Relaxed structures: NaLaTe2

In NaLaTe2, every La atom was replaced by Sc or Lu. Each began in the structure of NaLaTe2, and the atoms and the lattice relaxed within its symmetry.

NaLaTe2 (R-3m), relaxed in r2SCAN (VASP):
{"group": "R-3m", "cell": {"a": 4.639, "c": 22.415}, "sites": [["La", "3b", 0, 0, 0.5], ["Na", "3a", 0, 0, 0], ["Te", "6c", 0, 0, 0.2478]]}

NaLaTe2 (R-3m), relaxed in PBEsol (VASP):
{"group": "R-3m", "cell": {"a": 4.586, "c": 22.077}, "sites": [["La", "3b", 0, 0, 0.5], ["Na", "3a", 0, 0, 0], ["Te", "6c", 0, 0, 0.2477]]}

NaLaTe2 (R-3m), relaxed in OFR2 (VASP):
{"group": "R-3m", "cell": {"a": 4.58, "c": 22.01}, "sites": [["La", "3b", 0, 0, 0.5], ["Na", "3a", 0, 0, 0], ["Te", "6c", 0, 0, 0.2484]]}

NaScTe2 (R-3m), relaxed in OFR2 (VASP):
{"group": "R-3m", "cell": {"a": 4.182, "c": 22.144}, "sites": [["Na", "3a", 0, 0, 0], ["Sc", "3b", 0, 0, 0.5], ["Te", "6c", 0, 0, 0.241]]}

NaLuTe2 (R-3m), relaxed in OFR2 (VASP):
{"group": "R-3m", "cell": {"a": 4.287, "c": 22.182}, "sites": [["Lu", "3b", 0, 0, 0.5], ["Na", "3a", 0, 0, 0], ["Te", "6c", 0, 0, 0.2437]]}

NaLuTe2 (R-3m), held on the lattice of NaLaTe2, relaxed in r2SCAN (VASP):
{"group": "R-3m", "cell": {"a": 4.639, "c": 22.415}, "sites": [["Lu", "3b", 0, 0, 0.5], ["Na", "3a", 0, 0, 0], ["Te", "6c", 0, 0, 0.2394]]}

NaLuTe2 (R-3m), held on the lattice of NaLaTe2, relaxed in PBEsol (VASP):
{"group": "R-3m", "cell": {"a": 4.586, "c": 22.077}, "sites": [["Lu", "3b", 0, 0, 0.5], ["Na", "3a", 0, 0, 0], ["Te", "6c", 0, 0, 0.2394]]}

NaLuTe2 (R-3m), held on the lattice of NaLaTe2, relaxed in OFR2 (VASP):
{"group": "R-3m", "cell": {"a": 4.58, "c": 22.01}, "sites": [["Lu", "3b", 0, 0, 0.5], ["Na", "3a", 0, 0, 0], ["Te", "6c", 0, 0, 0.2399]]}
